Relaxed structures from a DFT study of the aqueous cleavage of the Si-N bond of Si(OH)3-N(CH3)2 (a cluster model of SiCN) by acid hydrolysis with H3O⁺; 3 further explicit waters

They can include metastable forms and fragments. Learned potentials proposed many of the starting structures.

The reactants' complex (2 C, 18 H, 1 N, 7 O and 1 Si atoms, charge +1, singlet), relaxed in B3LYP-D4 in a continuum of water:
29
pbc="F F F"
C 0.313 -2.583 1.06
N -0.367 -1.668 0.091
C -1.162 -2.435 -0.919
Si -1.336 -0.322 0.91
O -0.346 0.348 1.983
O -2.624 -1.012 1.609
O -1.897 0.603 -0.28
O 1.904 1.367 1.133
O -0.146 1.979 -1.728
O 0.961 3.767 0.029
O 1.59 -0.089 -1.23
H 0.965 -1.995 1.715
H -0.445 -3.107 1.657
H 0.908 -3.312 0.496
H -1.597 -1.736 -1.643
H -1.959 -2.988 -0.406
H -0.492 -3.136 -1.432
H 0.533 0.761 1.696
H -2.531 -1.514 2.433
H -1.278 1.151 -0.843
H 1.658 2.261 0.806
H 2.017 0.835 0.314
H 0.393 -1.179 -0.439
H -0.451 2.379 -2.557
H 0.225 2.714 -1.182
H 0.322 4.258 0.571
H 1.589 4.436 -0.29
H 2.194 -0.413 -1.914
H 1.058 0.631 -1.642

The products' complex (2 C, 18 H, 1 N, 7 O and 1 Si atoms, charge +1, singlet), relaxed in B3LYP-D4 in a continuum of water:
29
pbc="F F F"
C -1.384 -1.938 -1.569
N -0.508 -0.749 -1.427
C 0.048 -0.232 -2.7
Si -0.737 2.01 1.116
O 0.672 2.025 0.304
O -0.708 1.146 2.489
O -1.781 1.39 -0.006
O 1.54 -1.436 0.419
O -1.206 3.502 1.603
O 2.87 0.807 1.324
O -0.542 -1.501 2.198
H -0.805 -2.757 -2.016
H -2.233 -1.682 -2.215
H -1.742 -2.23 -0.574
H 0.649 -1.02 -3.173
H 0.676 0.639 -2.478
H -0.778 0.057 -3.362
H 1.488 1.648 0.716
H -0.665 0.151 2.41
H -2.723 1.332 0.211
H 0.208 -1.587 1.561
H 2.112 -0.696 0.729
H 2.127 -2.193 0.276
H 0.278 -0.985 -0.783
H -1.221 4.222 0.955
H -1.043 0.009 -0.957
H 3.724 1.06 0.938
H 2.998 0.856 2.285
H -1.315 -1.846 1.725

An intermediate (2 C, 18 H, 1 N, 7 O and 1 Si atoms, charge +1, singlet), relaxed in B3LYP-D4 in a continuum of water:
29
pbc="F F F"
C -0.338 -1.446 3.164
N 0.572 -0.835 2.156
C 1.427 0.201 2.797
Si -0.309 -0.253 0.516
O -0.862 -1.796 0.293
O -1.165 0.86 1.388
O 1.152 0.136 -0.127
O 1.338 1.044 -2.733
O -1.267 0.298 -1.063
O -0.639 2.721 -1.826
O -0.53 -0.945 -3.313
H 0.257 -1.839 4
H -0.908 -2.258 2.702
H -1.025 -0.677 3.536
H 0.788 1.016 3.16
H 1.966 -0.244 3.644
H 2.142 0.591 2.065
H -1.497 -1.959 -0.418
H -1.864 1.352 0.937
H 1.204 -1.581 1.845
H 2.193 1.078 -3.188
H 1.223 0.475 -1.048
H 0.82 0.331 -3.166
H -1.067 -0.221 -1.894
H -1.142 1.266 -1.328
H -1.2 3.116 -2.511
H 0.147 2.366 -2.3
H -1.15 -0.918 -4.06
H -0.268 -1.876 -3.229

An intermediate (2 C, 18 H, 1 N, 7 O and 1 Si atoms, charge +1, singlet), relaxed in B3LYP-D4 in a continuum of water:
29
pbc="F F F"
C -1.903 -2.021 -0.965
N -1.688 -0.572 -0.71
C -2.994 0.137 -0.674
Si -0.48 -0.166 0.819
O -0.597 1.431 0.361
O 0.671 -1.089 0.028
O -1.623 -0.851 1.809
O 2.917 1.007 1.693
O 0.677 0.15 2.161
O 2.855 2.01 -0.635
O 1.793 0.086 -2.208
H -0.937 -2.522 -1.081
H -2.444 -2.457 -0.117
H -2.499 -2.149 -1.88
H -3.546 -0.059 -1.604
H -3.579 -0.233 0.177
H -2.827 1.213 -0.563
H -0.052 2.046 0.871
H 1.471 -1.291 0.535
H -1.38 -0.952 2.74
H 3.548 0.267 1.714
H 2.927 1.403 0.731
H -1.182 -0.205 -1.523
H 1.903 0.613 1.913
H 0.331 0.609 2.942
H 3.731 2.253 -0.973
H 2.489 1.343 -1.279
H 1.329 -0.403 -1.489
H 1.089 0.404 -2.793
